Relaxed point defects in ZnAsSr2CaGaO4 (P21/m)

Each is one defect in a periodic cell, named by the atoms that it adds and removes. Nearby atoms may have rearranged, and its site needn't be the most stable one. Unless it was free, the lattice is the bulk crystal's, which may come from another functional.

Ca in place of one O atom (As10Ca11Ga10O39Sr20Zn10, charge +2), loosely relaxed in r2SCAN:
100
Lattice="-3.8828 -7.7311 -0.0139 7.7657 -3.8655 0.0278 -0.0341 -3.8655 20.9814" pbc="T T T"
As -2.933 -6.769 1.559
As 0.956 -6.773 1.555
As 4.831 -6.772 1.581
As 0.955 -2.905 1.563
As 4.835 -2.901 1.574
Sr -0.999 -8.703 3.199
Sr 2.895 -8.704 3.229
Sr -0.998 -4.844 3.196
Sr 2.888 -4.839 3.203
Sr 6.776 -4.838 3.247
O 0.942 -8.701 4.843
O 0.935 -4.843 4.849
O 2.895 -10.635 4.902
O -2.938 -8.71 4.876
O 4.834 -8.708 4.898
O -1.007 -6.771 4.863
O 2.885 -6.77 4.896
O 4.828 -4.839 4.871
O -1.001 -2.916 4.87
O 2.876 -2.908 4.878
Ga 0.954 -10.633 5.191
Ga 4.823 -10.646 5.242
Ga 0.935 -6.776 5.2
Ga 4.831 -6.773 5.222
Ga 0.93 -2.905 5.198
Sr 2.875 -4.837 6.713
Sr -0.965 -8.714 6.766
Sr -1.016 -4.859 6.769
Sr 2.903 -8.683 6.852
Sr 6.739 -4.838 6.883
O 0.902 -10.609 7.067
O 4.861 -10.648 7.148
O 4.829 -6.782 7.12
O 0.883 -6.744 7.089
O 0.904 -2.97 7.1
O 2.452 -12.483 9.341
Ca 1.117 -10.433 9.273
O 2.559 -8.582 9.323
Ca 1.058 -6.768 9.345
Ca 4.566 -6.319 9.306
O 2.73 -4.939 9.302
Ca 1.368 -3.053 9.269
Ca 5.104 -10.828 9.36
O -1.105 -8.907 9.384
O -0.938 -5.464 9.929
Ca 6.732 -7.65 11.493
Ca 2.479 -12.24 11.607
Ca -1.03 -9.441 11.623
Ca 2.687 -8.67 11.615
O 4.841 -6.415 11.619
O 1.159 -3.204 11.606
O 0.969 -10.518 11.65
O 1.303 -6.855 11.748
Ca 2.758 -5.053 11.686
Ca -0.822 -6.517 12.007
O -0.987 -4.87 13.667
O -0.965 -8.533 13.75
O 2.816 -12.543 13.881
O 2.891 -8.708 13.934
O 2.932 -4.841 13.927
Sr -2.935 -10.65 14.171
Sr 0.963 -10.619 14.225
Sr 4.774 -6.727 14.18
Sr 4.676 -10.66 14.276
Sr 1.122 -6.807 14.311
Ga -0.999 -8.653 15.688
Ga -1.006 -4.856 15.653
Ga 2.855 -12.589 15.78
Ga 2.898 -8.706 15.835
Ga 2.902 -4.803 15.813
O 4.818 -12.562 16.049
O -1.007 -10.586 16.025
O 6.763 -6.798 16.032
O 0.936 -4.827 16.038
O 0.938 -12.559 16.149
O 2.877 -10.639 16.141
O 0.931 -8.687 16.092
O 4.845 -8.712 16.068
O -0.997 -6.749 16.054
O 2.891 -6.763 16.151
Sr -2.954 -10.629 17.729
Sr 0.924 -10.614 17.79
Sr 4.837 -10.636 17.796
Sr 0.915 -6.753 17.797
Sr 4.833 -6.782 17.79
As -1.019 -12.56 19.36
As 2.879 -12.568 19.375
As -1.022 -8.699 19.378
As 2.871 -8.7 19.374
As 6.757 -8.696 19.409
Zn 2.87 -14.495 20.983
Zn 0.925 -12.568 20.951
Zn 4.804 -12.57 20.988
Zn -1.025 -10.639 20.967
Zn 2.867 -10.634 20.967
Zn 0.92 -8.701 20.963
Zn 4.805 -8.703 20.983
Zn -1.019 -6.763 20.974
Zn 2.865 -6.769 20.97
Zn 0.923 -4.833 20.973

Ca in place of one O atom (As10Ca11Ga10O39Sr20Zn10, charge +4), loosely relaxed in r2SCAN:
100
Lattice="-3.8828 -7.7311 -0.0139 7.7657 -3.8655 0.0278 -0.0341 -3.8655 20.9814" pbc="T T T"
Zn 2.908 -10.623 0.009
Zn -0.981 -2.887 -0.003
As 0.962 -6.75 1.546
As -2.929 -6.755 1.554
As 4.831 -6.746 1.564
As 0.959 -2.886 1.554
As 4.84 -2.89 1.561
Sr -0.989 -8.687 3.182
Sr 2.897 -8.679 3.22
Sr -0.994 -4.806 3.2
Sr 2.895 -4.811 3.228
Sr 6.777 -4.82 3.261
O -0.998 -6.746 4.833
O 2.893 -10.613 4.914
O -2.925 -8.687 4.868
O 0.944 -8.679 4.853
O 4.832 -8.673 4.899
O 2.886 -6.743 4.917
O 0.94 -4.805 4.882
O 4.828 -4.813 4.906
O -0.993 -2.887 4.906
O 2.887 -2.876 4.9
Ga 0.951 -10.616 5.215
Ga 4.829 -10.621 5.21
Ga 0.937 -6.74 5.188
Ga 4.835 -6.739 5.244
Ga 0.942 -2.875 5.225
Sr -0.965 -8.664 6.7
Sr 2.878 -8.665 6.748
Sr -1.018 -4.83 6.751
Sr 2.87 -4.802 6.769
Sr 6.77 -4.834 6.879
O 0.907 -10.567 7.114
O 4.897 -10.611 7.106
O 0.851 -6.752 7.084
O 0.952 -2.875 7.144
O 4.836 -6.76 7.155
Ca 4.916 -10.826 9.28
Ca 1.365 -10.437 9.279
O 2.716 -8.494 9.343
Ca 0.947 -6.741 9.305
Ca 4.275 -6.718 9.318
O 2.651 -4.974 9.343
Ca 1.38 -2.897 9.323
O 2.972 -12.102 9.404
O -1.166 -8.643 9.82
O -1.105 -5.516 9.967
Ca 2.429 -12.409 11.587
O 1.168 -10.536 11.638
Ca 6.714 -7.849 11.605
O 4.831 -6.5 11.567
O 1.097 -3.24 11.606
Ca 2.649 -8.654 11.67
Ca -0.902 -6.905 11.743
O 1.255 -6.897 11.722
Ca 2.668 -5.145 11.665
Ca -0.903 -9.742 11.76
O -1.037 -8.565 13.702
O -1.061 -5.002 13.669
O 2.876 -12.549 13.836
O 2.929 -8.712 13.905
O 2.942 -4.792 13.874
Sr -2.955 -10.647 14.191
Sr 4.752 -6.744 14.198
Sr 1.032 -10.659 14.267
Sr 4.721 -10.632 14.333
Sr 1.034 -6.78 14.283
Ga -1.009 -8.682 15.681
Ga 6.742 -8.735 15.683
Ga 2.87 -12.598 15.755
Ga 2.889 -8.695 15.81
Ga 2.892 -4.807 15.774
O -1.005 -10.6 16.02
O 0.926 -8.697 16.034
O -1.015 -6.775 16.049
O 6.753 -6.806 15.987
O 0.921 -4.83 16.003
O 0.946 -12.562 16.097
O 4.814 -12.572 16.052
O 2.879 -10.641 16.118
O 4.832 -8.713 16.086
O 2.881 -6.753 16.106
Sr -2.956 -10.633 17.724
Sr 0.927 -10.621 17.781
Sr 4.823 -10.639 17.809
Sr 0.914 -6.756 17.768
Sr 4.829 -6.773 17.772
As -1.019 -12.551 19.362
As 2.875 -12.57 19.378
As -1.019 -8.694 19.379
As 2.868 -8.687 19.366
As 6.758 -8.688 19.399
Zn 0.926 -12.552 20.94
Zn 0.926 -8.683 20.946
Zn 4.807 -12.558 20.976
Zn -1.02 -10.622 20.976
Zn 2.867 -10.622 20.968
Zn 4.809 -8.688 20.956
Zn 2.868 -6.759 20.974
Zn 0.922 -4.818 20.955

Ca in place of one O atom (As10Ca11Ga10O39Sr20Zn10, charge +3, atomic moments summing to 0.2 μB), loosely relaxed in r2SCAN:
100
Lattice="-3.8828 -7.7311 -0.0139 7.7657 -3.8655 0.0278 -0.0341 -3.8655 20.9814" pbc="T T T"
As -2.931 -6.757 1.562
As 0.96 -6.753 1.552
As 4.829 -6.75 1.576
As 0.958 -2.888 1.561
As 4.836 -2.89 1.57
Sr -0.993 -8.689 3.171
Sr 2.897 -8.684 3.203
Sr -0.994 -4.812 3.183
Sr 2.894 -4.817 3.204
Sr 6.775 -4.823 3.243
O 0.944 -8.683 4.847
O -0.999 -6.749 4.837
O 2.892 -10.616 4.914
O -2.929 -8.691 4.871
O 4.833 -8.679 4.897
O 2.888 -6.748 4.91
O 0.941 -4.812 4.873
O 4.827 -4.816 4.902
O -0.993 -2.893 4.899
O 2.884 -2.882 4.894
Ga 0.949 -10.617 5.205
Ga 4.829 -10.625 5.207
Ga 0.937 -6.746 5.181
Ga 4.838 -6.746 5.229
Ga 0.941 -2.882 5.214
Sr -0.969 -8.665 6.713
Sr 2.881 -8.67 6.746
Sr -1.013 -4.84 6.76
Sr 2.87 -4.814 6.751
Sr 6.769 -4.831 6.878
O 0.901 -10.568 7.104
O 4.894 -10.609 7.108
O 0.861 -6.758 7.078
O 4.835 -6.764 7.144
O 0.947 -2.891 7.134
Ca 4.915 -10.83 9.301
Ca 1.341 -10.434 9.273
O 2.717 -8.492 9.341
Ca 0.94 -6.757 9.309
Ca 4.283 -6.705 9.315
O 2.661 -4.981 9.333
Ca 1.391 -2.941 9.306
O 2.946 -12.1 9.38
O -1.13 -8.676 9.726
O -1.057 -5.482 9.945
Ca 2.465 -12.37 11.59
O 1.134 -10.534 11.638
Ca 6.726 -7.803 11.591
O 4.85 -6.48 11.562
O 1.119 -3.218 11.604
Ca -0.911 -9.673 11.733
Ca 2.661 -8.675 11.678
O 1.261 -6.896 11.724
Ca 2.694 -5.133 11.668
Ca -0.91 -6.82 11.777
O -1.017 -8.567 13.717
O -1.037 -4.977 13.662
O 2.853 -12.561 13.853
O 2.908 -8.702 13.922
O 2.934 -4.812 13.889
Sr -2.95 -10.65 14.198
Sr 4.756 -6.735 14.204
Sr 1.014 -10.659 14.273
Sr 4.707 -10.636 14.318
Sr 1.045 -6.79 14.288
Ga -1.011 -8.679 15.69
Ga -1.022 -4.869 15.655
Ga 2.865 -12.598 15.769
Ga 2.885 -8.696 15.827
Ga 2.887 -4.813 15.79
O 4.813 -12.573 16.05
O -1.009 -10.602 16.02
O -1.016 -6.771 16.046
O 6.753 -6.808 16
O 0.919 -4.832 16.012
O 0.94 -12.565 16.11
O 2.874 -10.642 16.123
O 0.921 -8.699 16.054
O 4.832 -8.711 16.077
O 2.879 -6.757 16.124
Sr -2.959 -10.635 17.743
Sr 0.923 -10.623 17.801
Sr 4.824 -10.637 17.815
Sr 0.91 -6.757 17.79
Sr 4.828 -6.776 17.794
As -1.02 -12.555 19.361
As 2.875 -12.57 19.374
As -1.024 -8.696 19.379
As 2.867 -8.691 19.364
As 6.754 -8.691 19.403
Zn 2.871 -14.49 20.984
Zn 0.925 -12.554 20.953
Zn 4.803 -12.56 20.991
Zn -1.023 -10.627 20.968
Zn 2.867 -10.625 20.96
Zn 0.923 -8.685 20.96
Zn 4.803 -8.691 20.975
Zn -1.019 -6.754 20.973
Zn 2.865 -6.761 20.965
Zn 0.921 -4.82 20.97

Ca in place of one O atom (As10Ca11Ga10O39Sr20Zn10, charge -1, atomic moments summing to 0.4 μB), loosely relaxed in r2SCAN:
100
Lattice="-3.8828 -7.7311 -0.0139 7.7657 -3.8655 0.0278 -0.0341 -3.8655 20.9814" pbc="T T T"
Zn 2.875 -10.583 0.137
Zn 0.936 -8.634 0.137
Zn 4.814 -8.64 0.061
Zn -1.007 -6.683 0.064
Zn 2.869 -6.717 0.131
Zn 0.903 -4.773 0.075
Zn 4.807 -4.769 0.144
Zn -1.007 -2.854 0.072
Zn 2.893 -2.824 0.139
Zn 0.937 -0.904 0.091
As -2.933 -6.697 1.673
As 0.92 -6.691 1.708
As 4.829 -6.721 1.699
As 0.933 -2.841 1.689
As 4.825 -2.832 1.752
Sr -1.004 -8.63 3.349
Sr 2.888 -8.624 3.346
Sr -1.019 -4.773 3.307
Sr 2.92 -4.771 3.323
Sr 6.769 -4.791 3.36
O 0.95 -4.763 4.836
O 2.881 -10.581 4.912
O -2.938 -8.644 5.018
O 0.96 -8.618 5.014
O 4.822 -8.636 4.955
O -1.023 -6.702 5.026
O 2.906 -6.685 4.973
O 6.756 -6.717 5.009
O 4.844 -4.795 5.022
O 2.916 -2.841 5.023
Ga 0.993 -10.582 5.342
Ga 0.976 -6.655 5.279
Ga 0.935 -2.874 5.31
Ga 4.77 -10.534 5.374
Ga 4.817 -6.737 5.38
Sr -0.962 -8.629 6.838
Sr -1.012 -4.831 6.892
Sr 2.991 -4.692 6.942
Sr 6.808 -4.8 6.97
Sr 2.742 -8.598 7.084
O 0.987 -6.561 7.143
O 1.035 -10.634 7.242
O 0.892 -2.986 7.176
O 4.634 -10.466 7.254
O 4.813 -6.772 7.284
O -1.598 -8.576 9.064
Ca 1.249 -6.106 9.307
O 1.897 -8.474 9.443
O -1.092 -5.102 9.356
O 2.848 -4.491 9.432
Ca 1.145 -2.697 9.398
O 2.898 -12.76 9.451
Ca 4.92 -10.691 9.528
Ca 5.395 -6.855 9.528
Ca 1.277 -10.828 9.721
Ca -0.162 -8.154 10.618
O 2.663 -10.595 11.598
Ca 2.803 -8.32 11.578
O 4.859 -7.46 11.601
O 1.137 -6.401 11.588
O 0.513 -3.241 11.625
Ca 3.525 -12.669 11.731
O -0.323 -10.046 11.726
Ca -0.962 -4.969 11.692
Ca 2.478 -4.398 11.715
O -2.094 -7.456 11.762
Ga -1.322 -8.834 12.968
Sr 1.147 -10.711 13.694
O 2.76 -12.745 13.883
O 2.78 -8.51 13.866
O 3.031 -4.829 13.86
Sr 4.513 -10.404 13.967
O -1.127 -4.994 13.967
Sr 4.833 -6.853 14.142
Sr 1.096 -6.614 14.12
Sr 0.62 -3.121 14.326
Ga 2.76 -12.57 15.776
Ga 2.765 -8.625 15.772
Ga 2.958 -4.797 15.766
O 2.677 -10.593 15.873
Ca -1.096 -8.593 15.884
Ga -1.112 -5.152 15.923
O 2.95 -6.682 16.14
O 1.003 -4.886 16.062
O -1.037 -10.708 16.205
O 4.607 -8.777 16.152
O 6.68 -6.921 16.169
O 0.958 -12.597 16.277
O 4.537 -12.5 16.32
O 0.997 -8.47 16.324
Sr -3.04 -10.674 17.738
Sr 0.909 -10.583 17.701
Sr 4.574 -10.558 17.839
Sr 4.799 -6.812 17.767
Sr 1.028 -6.616 17.853
As -1.055 -8.625 19.42
As -1.005 -12.497 19.518
As 2.805 -12.528 19.527
As 6.704 -8.65 19.549
As 2.829 -8.638 19.553

Ca in place of one As atom (As9Ca11Ga10O40Sr20Zn10, charge +1), loosely relaxed in r2SCAN:
100
Lattice="-3.8828 -7.7311 -0.0139 7.7657 -3.8655 0.0278 -0.0341 -3.8655 20.9814" pbc="T T T"
Zn 4.865 -4.893 0.032
Zn -0.991 -2.868 -0.005
Zn 2.998 -2.86 0.027
As 4.79 -7.074 1.537
As 0.6 -6.716 1.506
As 1.023 -2.516 1.508
As 5.129 -2.942 1.551
Ca -2.566 -6.994 1.839
Sr 2.887 -4.857 3.333
Sr -0.78 -8.84 3.531
Sr 2.869 -8.718 3.499
Sr 6.735 -4.892 3.512
Sr -0.955 -4.686 3.506
O -2.846 -8.835 4.866
O -0.838 -6.755 4.85
O 2.835 -6.744 4.922
O 4.788 -4.889 4.896
O 0.983 -4.776 4.915
O 4.818 -8.557 5.049
Ga -2.921 -6.769 4.966
O 2.958 -2.978 4.966
O 2.78 -10.701 5.077
O 0.993 -8.739 5.1
O 6.777 -6.733 5.114
Ga 0.932 -10.708 5.425
Ga 0.983 -6.74 5.352
Ga 4.794 -6.715 5.417
Ga 0.994 -2.924 5.372
Sr 2.943 -8.759 6.943
Sr -1.002 -8.644 6.944
Sr -1.041 -4.871 6.939
O 4.88 -10.662 7.006
Sr 2.868 -4.831 7.038
Sr 6.866 -4.812 6.976
O 0.915 -6.7 7.208
O 0.989 -2.898 7.225
O 0.855 -10.738 7.27
O 4.716 -6.673 7.264
O -1.359 -4.837 9.349
O 2.795 -12.548 9.393
Ca 1.153 -10.652 9.447
Ca 4.933 -10.644 9.368
O 2.637 -8.769 9.37
O -1.222 -8.624 9.372
Ca 1.131 -6.814 9.42
Ca 5.036 -6.753 9.449
O 2.599 -4.838 9.432
Ca 1.138 -2.826 9.439
Ca 2.788 -12.553 11.642
Ca 2.753 -8.749 11.619
Ca -1.171 -8.63 11.619
Ca -1.217 -4.857 11.596
Ca 2.665 -4.827 11.641
O 1.254 -10.644 11.693
O 5.019 -10.614 11.666
O 1.131 -6.791 11.672
O 5.111 -6.76 11.694
O 1.215 -2.848 11.687
O -0.967 -4.834 13.847
O 2.928 -12.56 13.88
O -0.986 -8.684 13.859
O 2.919 -8.682 13.85
O 2.902 -4.824 13.876
Sr -2.941 -10.616 14.073
Sr 0.935 -10.627 14.081
Sr 4.817 -10.626 14.105
Sr 0.939 -6.765 14.084
Sr 4.832 -6.752 14.09
Ga 2.882 -12.554 15.736
Ga -1.003 -8.685 15.718
Ga 2.89 -8.683 15.703
Ga -0.996 -4.833 15.71
Ga 2.888 -4.826 15.736
O 0.946 -12.552 16.065
O 4.819 -12.556 16.111
O -1.008 -10.615 16.096
O 2.877 -10.611 16.082
O 0.95 -8.683 16.056
O 4.824 -8.696 16.075
O -1.006 -6.758 16.078
O 2.889 -6.763 16.094
O 6.77 -6.765 16.114
O 0.948 -4.822 16.086
Sr -2.955 -10.619 17.645
Sr 0.942 -10.593 17.633
Sr 0.951 -6.759 17.634
Sr 4.784 -10.619 17.661
Sr 4.832 -6.782 17.651
As -0.912 -12.654 19.231
As -0.97 -8.552 19.246
As 2.786 -12.5 19.29
As 6.655 -8.76 19.277
As 2.87 -8.685 19.488
Zn -1.005 -10.601 20.474
Zn 0.923 -4.772 20.515
Zn 3.022 -14.503 20.723
Zn 4.796 -12.686 20.689
Zn 0.944 -12.576 20.978
Zn 2.813 -10.663 20.983
Zn 0.892 -8.592 20.982

Ca in place of one As atom (As9Ca11Ga10O40Sr20Zn10, charge -1), loosely relaxed in r2SCAN:
100
Lattice="-3.8828 -7.7311 -0.0139 7.7657 -3.8655 0.0278 -0.0341 -3.8655 20.9814" pbc="T T T"
Zn 3.12 -10.74 0.039
Zn 4.933 -8.911 0.022
Zn 0.978 -8.696 0.03
Zn 2.931 -2.819 0.09
As 4.815 -6.846 1.523
As 0.915 -2.729 1.543
As 0.758 -6.725 1.552
As 4.95 -2.906 1.605
Ca -2.284 -7.386 1.657
Sr 2.895 -4.872 3.271
Sr 2.94 -8.755 3.361
Sr 6.763 -4.881 3.391
Sr -0.975 -4.78 3.378
Sr -0.784 -8.865 3.557
O -2.851 -8.877 4.928
Ga -2.89 -6.815 4.857
O 2.878 -6.779 4.889
O 4.824 -4.901 4.884
O 0.987 -4.821 4.892
O 2.814 -10.715 5.015
O 4.842 -8.602 4.998
O -0.813 -6.8 4.951
O 2.96 -3 5.01
O -0.979 -2.911 5.007
O 1.031 -8.763 5.062
Ga 1.029 -6.767 5.333
Ga 4.827 -6.748 5.348
Ga 0.977 -2.976 5.347
Ga 0.964 -10.727 5.371
Sr 2.977 -8.794 6.871
Sr -0.996 -8.661 6.907
Sr -1.033 -4.912 6.876
Sr 6.886 -4.831 6.9
O 4.874 -10.681 7.002
Sr 2.905 -4.852 6.982
O 0.912 -10.756 7.232
O 0.995 -6.727 7.205
O 4.752 -6.714 7.217
O 0.96 -2.972 7.216
Ca 4.962 -10.638 9.342
O -1.335 -4.831 9.346
O 2.789 -12.554 9.378
Ca 1.174 -10.673 9.418
O 2.667 -8.781 9.361
O -1.253 -8.667 9.362
Ca 1.181 -6.814 9.407
Ca 5.068 -6.743 9.411
O 2.667 -4.849 9.416
Ca 1.136 -2.85 9.415
Ca 2.76 -12.564 11.643
Ca 2.726 -8.75 11.623
Ca -1.183 -8.633 11.619
Ca -1.221 -4.843 11.601
Ca 2.685 -4.811 11.641
O 1.235 -10.646 11.678
O 5.02 -10.617 11.661
O 1.168 -6.775 11.668
O 5.096 -6.755 11.676
O 1.2 -2.841 11.678
O 2.918 -8.664 13.845
O 2.904 -12.557 13.873
O -0.992 -8.681 13.869
O -1.005 -4.789 13.852
O 2.905 -4.781 13.863
Sr -2.951 -10.597 14.113
Sr 0.928 -10.598 14.109
Sr 4.818 -10.61 14.14
Sr 0.919 -6.736 14.108
Sr 4.821 -6.734 14.117
Ga 2.867 -12.543 15.743
Ga 2.878 -8.658 15.713
Ga 2.876 -4.781 15.733
Ga -1.003 -8.66 15.764
Ga 6.736 -8.66 15.77
O 0.96 -8.656 16.032
O -1.023 -6.723 16.019
O 0.931 -4.773 16.045
O 0.93 -12.519 16.063
O 4.801 -12.547 16.08
O -1.009 -10.593 16.103
O 2.857 -10.602 16.053
O 4.786 -8.659 16.074
O 2.874 -6.714 16.059
O 6.733 -6.734 16.122
Sr 0.956 -6.686 17.644
Sr -2.982 -10.591 17.725
Sr 0.947 -10.588 17.693
Sr 4.729 -10.625 17.691
Sr 4.777 -6.701 17.722
As 6.549 -8.722 19.15
As -0.948 -8.522 19.056
As 2.837 -12.554 19.405
As -1.068 -12.507 19.426
As 2.851 -8.608 19.44
Zn -0.951 -10.34 20.549
Zn 0.644 -4.924 20.567
Zn -1.137 -6.793 20.801
Zn 0.894 -8.581 20.923
Zn 2.838 -10.624 20.955
Zn 4.816 -8.661 20.965

Ca in place of one As atom (As9Ca11Ga10O40Sr20Zn10, charge +2, atomic moments summing to 0.5 μB), relaxed in r2SCAN:
100
Lattice="-3.8828 -7.7311 -0.0139 7.7657 -3.8655 0.0278 -0.0341 -3.8655 20.9814" pbc="T T T"
Zn 0.949 -8.716 0.01
Zn 0.935 -4.8 0.003
Zn 3.091 -10.633 0.198
As 4.789 -6.948 1.61
As 0.717 -6.72 1.608
As 4.873 -2.967 1.602
As 0.969 -2.655 1.582
Ca -2.481 -6.852 2.305
Sr 2.769 -8.632 3.271
Sr 2.876 -4.851 3.265
Sr 6.622 -4.898 3.296
Sr -0.802 -4.572 3.327
Sr -0.767 -8.945 3.359
O -2.89 -8.639 4.61
O -1.01 -6.743 4.621
O 4.851 -8.732 4.685
O 2.916 -10.649 4.802
O 2.849 -6.767 4.902
O 4.797 -4.869 4.921
O 0.973 -4.774 4.937
O 0.97 -8.715 4.988
O 6.779 -6.709 5.006
O 2.925 -2.936 4.984
Ga 0.906 -6.74 5.233
Ga 0.997 -10.677 5.295
Ga 4.844 -10.625 5.271
Ga 4.793 -6.802 5.257
Ga 0.982 -2.818 5.272
Sr 2.866 -8.694 6.936
Sr -0.973 -4.793 6.927
Sr 2.882 -4.841 6.907
Sr -0.944 -8.705 6.954
Sr 6.762 -4.847 6.972
O 1.007 -10.67 7.148
O 4.858 -10.638 7.107
O 4.78 -6.87 7.116
O 0.825 -6.73 7.096
O 0.953 -2.76 7.126
O 2.61 -12.611 9.344
O -1.204 -8.69 9.339
O 2.624 -8.665 9.334
O -1.211 -4.851 9.325
O 2.625 -4.813 9.332
Ca 1.118 -10.641 9.425
Ca 5.06 -10.628 9.418
Ca 4.976 -6.787 9.417
Ca 1.09 -6.74 9.401
Ca 1.129 -2.884 9.413
Ca 2.708 -12.586 11.625
Ca -1.162 -8.697 11.628
Ca 2.706 -8.683 11.621
O 1.182 -6.743 11.647
Ca -1.155 -4.837 11.62
Ca 2.701 -4.833 11.631
O 1.205 -10.629 11.658
O 5.106 -10.631 11.653
O 5.067 -6.782 11.658
O 1.194 -2.89 11.653
O 2.926 -12.566 13.867
O -0.973 -8.698 13.873
O 2.917 -8.697 13.864
O -0.965 -4.834 13.861
O 2.911 -4.829 13.878
Sr -2.929 -10.631 14.098
Sr 0.947 -10.631 14.109
Sr 4.835 -10.632 14.114
Sr 0.948 -6.763 14.111
Sr 4.831 -6.768 14.116
Ga 2.896 -12.56 15.735
Ga -0.99 -8.697 15.744
Ga 2.895 -8.698 15.732
Ga -0.989 -4.835 15.729
Ga 2.899 -4.836 15.752
O 0.96 -12.565 16.087
O 4.831 -12.561 16.127
O -0.993 -10.63 16.118
O 2.892 -10.628 16.117
O 0.957 -8.697 16.096
O 4.835 -8.702 16.111
O -0.994 -6.763 16.113
O 2.897 -6.771 16.115
O 6.779 -6.767 16.129
O 0.954 -4.833 16.103
Sr -2.942 -10.63 17.677
Sr 0.951 -10.632 17.692
Sr 4.816 -10.628 17.714
Sr 0.952 -6.761 17.69
Sr 4.845 -6.777 17.701
As -0.952 -12.618 19.323
As -0.987 -8.639 19.358
As 2.852 -12.595 19.464
As 2.867 -8.717 19.487
As 6.747 -8.667 19.456
Zn -1.129 -10.637 20.76
Zn 0.964 -4.689 20.835
Zn 4.824 -12.709 20.929
Zn 2.833 -10.668 20.985
Zn 4.824 -8.734 20.995
Zn -1.019 -6.745 20.969
Zn 2.869 -6.749 20.985

Ca in place of one Ga atom (As10Ca11Ga9O40Sr20Zn10, charge -1), loosely relaxed in r2SCAN:
100
Lattice="-3.8828 -7.7311 -0.0139 7.7657 -3.8655 0.0278 -0.0341 -3.8655 20.9814" pbc="T T T"
As 0.972 -6.75 1.509
As 4.83 -6.758 1.524
As 0.983 -2.908 1.512
As 4.836 -2.915 1.525
As -2.921 -6.764 1.575
Sr -0.906 -8.738 3.242
Sr -0.943 -4.757 3.241
Sr 2.818 -8.656 3.26
Sr 6.74 -4.908 3.269
Sr 2.898 -4.836 3.269
O 2.698 -10.678 4.737
O -2.886 -8.895 4.678
O 4.793 -8.5 4.704
O -0.798 -6.721 4.725
O 2.822 -6.733 4.907
O 4.802 -4.902 4.885
O 0.983 -4.765 4.872
O 2.958 -2.933 4.898
O 0.952 -8.698 4.993
Ca -2.934 -6.765 4.977
O -0.992 -2.897 5.005
Ga 0.923 -10.655 5.255
Ga 0.971 -6.744 5.263
Ga 4.813 -6.743 5.272
Ga 0.968 -2.921 5.254
Sr -0.984 -8.685 6.847
Sr -1.004 -4.826 6.847
Sr 2.895 -8.73 6.874
Sr 2.891 -4.835 6.887
Sr 6.805 -4.818 6.889
O 0.943 -10.697 7.149
O 0.996 -2.869 7.147
O 4.789 -10.631 7.201
O 4.746 -6.799 7.164
O 0.891 -6.697 7.154
O -1.174 -8.711 9.349
O -1.21 -4.808 9.343
O 2.644 -12.609 9.36
Ca 1.125 -10.629 9.38
Ca 5.054 -10.637 9.387
O 2.594 -8.687 9.357
Ca 1.128 -6.761 9.381
Ca 5.022 -6.76 9.391
O 2.66 -4.823 9.374
Ca 1.144 -2.897 9.381
Ca 2.71 -12.562 11.618
Ca -1.168 -8.697 11.614
Ca 2.71 -8.698 11.617
Ca -1.171 -4.828 11.607
Ca 2.704 -4.845 11.626
O 1.211 -10.631 11.669
O 5.101 -10.624 11.686
O 1.192 -6.765 11.671
O 5.074 -6.766 11.682
O 1.209 -2.89 11.667
O 2.921 -12.567 13.877
O -0.956 -8.7 13.869
O 2.915 -8.695 13.882
O -0.96 -4.825 13.865
O 2.922 -4.833 13.881
Sr -2.925 -10.629 14.108
Sr 0.958 -10.633 14.128
Sr 4.839 -10.629 14.139
Sr 0.953 -6.763 14.128
Sr 4.834 -6.765 14.141
Ga -0.982 -4.827 15.746
Ga 2.9 -12.562 15.759
Ga -0.983 -8.7 15.751
Ga 2.899 -8.696 15.765
Ga 2.899 -4.833 15.761
O 0.958 -12.563 16.087
O 4.842 -12.562 16.096
O -0.987 -10.632 16.095
O 2.897 -10.631 16.107
O 0.957 -8.698 16.088
O 4.842 -8.696 16.096
O -0.988 -6.763 16.093
O 2.894 -6.763 16.112
O 6.779 -6.762 16.122
O 0.957 -4.831 16.084
Sr -2.933 -10.629 17.713
Sr 0.95 -10.632 17.729
Sr 4.836 -10.629 17.741
Sr 0.945 -6.764 17.729
Sr 4.834 -6.764 17.743
As -1.005 -12.55 19.338
As -1.012 -8.704 19.339
As 2.885 -8.699 19.311
As 2.89 -12.576 19.352
As 6.78 -8.688 19.37
Zn 0.935 -12.564 20.925
Zn 2.868 -10.626 20.92
Zn 0.945 -8.689 20.909
Zn 4.812 -8.707 20.923
Zn -1.005 -6.762 20.926
Zn 2.885 -6.773 20.918
Zn 2.885 -14.496 20.978
Zn 4.817 -12.575 20.975
Zn -1.017 -10.629 20.959
Zn 0.937 -4.822 20.963
